Relaxed structures from a DFT study of a vacancy of O at the 180° domain wall on (010) in polar orthorhombic (Pca21) HfO2

They can include metastable forms and reference structures, such as a clean host or a free molecule. Learned potentials proposed many of the starting structures, and made any amorphous part.

The defect with the wall at one place (Hf56O111, charge +1, net moment 1 μB), relaxed in r2SCAN+rVV10:
167
Lattice="5.0433 5.2312 0 -5.0433 5.2312 0 0.0001 0.0002 35.0619" pbc="T T T"
O -1.218 1.367 0.226
O -3.74 6.481 0.226
O 1.303 6.481 0.226
O -1.218 6.598 0.226
Hf 0.08 2.797 1.15
Hf -2.442 5.052 1.151
Hf 2.601 5.052 1.151
Hf 0.08 8.029 1.15
O -3.092 3.284 2.11
O 1.951 3.284 2.11
O -0.57 4.566 2.11
O -0.57 9.798 2.11
O -0.558 1.951 2.884
O -3.079 5.9 2.884
O 1.964 5.901 2.884
O -0.558 7.182 2.884
Hf 0.102 0.178 3.833
Hf 0.102 5.41 3.833
Hf -2.42 7.674 3.833
Hf 2.623 7.674 3.833
O -1.165 3.856 4.795
O -3.686 3.998 4.795
O 1.357 3.998 4.795
O -1.165 9.087 4.795
O -1.159 1.237 5.216
O -1.159 6.468 5.216
O -3.681 6.618 5.216
O 1.363 6.617 5.216
Hf 0.098 2.792 6.154
Hf -2.424 5.063 6.155
Hf 2.62 5.063 6.155
Hf 0.098 8.023 6.155
O -3.107 3.307 7.148
O 1.935 3.308 7.148
O -0.585 4.549 7.148
O -0.586 9.78 7.148
O -0.575 1.939 7.881
O -3.095 5.918 7.881
O 1.949 5.916 7.883
O -0.573 7.171 7.883
Hf 0.108 0.18 8.835
Hf 0.109 5.408 8.837
Hf -2.413 7.681 8.836
Hf 2.631 7.679 8.836
O -1.159 3.85 9.818
O -3.681 4.007 9.818
O 1.362 4.006 9.822
O -1.16 9.087 9.819
O -1.143 1.235 10.234
O -1.144 6.467 10.23
O -3.666 6.627 10.228
O 1.379 6.626 10.232
Hf 0.108 2.792 11.168
Hf -2.413 5.069 11.16
Hf 2.631 5.069 11.166
Hf 0.11 8.029 11.157
O -3.102 3.314 12.171
O 1.939 3.316 12.175
O -0.576 4.551 12.162
O -0.578 9.779 12.175
O -0.566 1.943 12.913
O -3.087 5.92 12.891
O 1.968 5.92 12.907
O -0.56 7.176 12.896
Hf 0.12 5.422 13.836
Hf -2.385 7.68 13.838
Hf 2.637 7.691 13.849
Hf 0.121 0.184 13.851
O -1.145 3.868 14.82
O -3.67 4.019 14.848
O 1.364 4.013 14.845
O -1.154 9.093 14.85
O -1.126 6.452 15.25
O -3.64 6.636 15.225
O 1.388 6.641 15.243
O -1.118 1.268 15.299
Hf 0.152 2.828 16.113
Hf -2.411 5.066 16.187
Hf 2.639 5.089 16.205
Hf 0.111 8.021 16.19
O -3.123 3.321 17.208
O 1.927 3.324 17.194
O -0.611 4.444 17.228
O -0.588 9.826 17.204
O -3.16 5.943 17.878
O 1.945 5.949 17.905
O -0.592 7.137 17.887
Hf -4.894 5.318 18.922
Hf 0.105 5.387 18.892
Hf -2.421 7.668 18.887
Hf 2.553 7.695 18.93
O -1.146 3.802 19.829
O 1.381 4.009 19.841
O -3.668 3.99 19.863
O -1.141 9.032 19.853
O -1.153 1.218 20.097
O -1.16 6.429 20.242
O -3.679 6.601 20.255
O 1.354 6.613 20.272
Hf 0.123 2.784 21.222
Hf 2.641 5.053 21.227
Hf -2.399 5.052 21.263
Hf 0.09 7.994 21.262
O -3.089 3.278 22.174
O 1.968 3.286 22.166
O -0.556 4.553 22.169
O -0.553 9.802 22.152
O -0.607 1.919 22.893
O -3.108 5.903 22.94
O 1.931 5.895 22.926
O -0.6 7.163 22.945
Hf 0.065 0.173 23.921
Hf 0.069 5.398 23.929
Hf -2.459 7.665 23.93
Hf 2.586 7.658 23.919
O 1.283 3.855 24.825
O -1.237 3.977 24.818
O 3.806 3.982 24.818
O 1.283 9.085 24.821
O 1.309 1.359 25.275
O -1.21 6.477 25.28
O 3.837 6.48 25.266
O 1.313 6.588 25.274
Hf 0.016 2.792 26.23
Hf -2.504 5.044 26.226
Hf 2.542 5.047 26.228
Hf 0.019 8.023 26.226
O -1.856 3.273 27.158
O -4.379 4.565 27.158
O 0.666 4.566 27.158
O -1.856 8.505 27.157
O 0.669 1.942 27.937
O -1.855 5.897 27.936
O 3.193 5.901 27.933
O 0.669 7.172 27.935
Hf 0.012 0.172 28.911
Hf 0.01 5.404 28.91
Hf -2.511 7.668 28.91
Hf 2.532 7.669 28.912
O 1.27 3.853 29.839
O -1.252 3.989 29.839
O 3.791 3.99 29.838
O 1.27 9.084 29.839
O -1.243 1.372 30.269
O -3.765 6.47 30.27
O 1.278 6.47 30.269
O -1.243 6.603 30.269
Hf 0.011 2.791 31.228
Hf -2.511 5.053 31.229
Hf 2.532 5.053 31.229
Hf 0.01 8.022 31.228
O -1.854 3.28 32.173
O -4.376 4.565 32.172
O 0.667 4.564 32.172
O -1.854 8.511 32.172
O 0.681 7.18 32.95
O 0.681 1.949 32.95
O -1.841 5.896 32.95
O 3.202 5.896 32.95
Hf 0.032 0.181 33.911
Hf 0.032 5.412 33.911
Hf -2.49 7.666 33.912
Hf 2.554 7.666 33.912
O -1.191 3.864 34.833
O -3.712 3.984 34.832
O 1.331 3.984 34.832
O -1.191 9.096 34.833
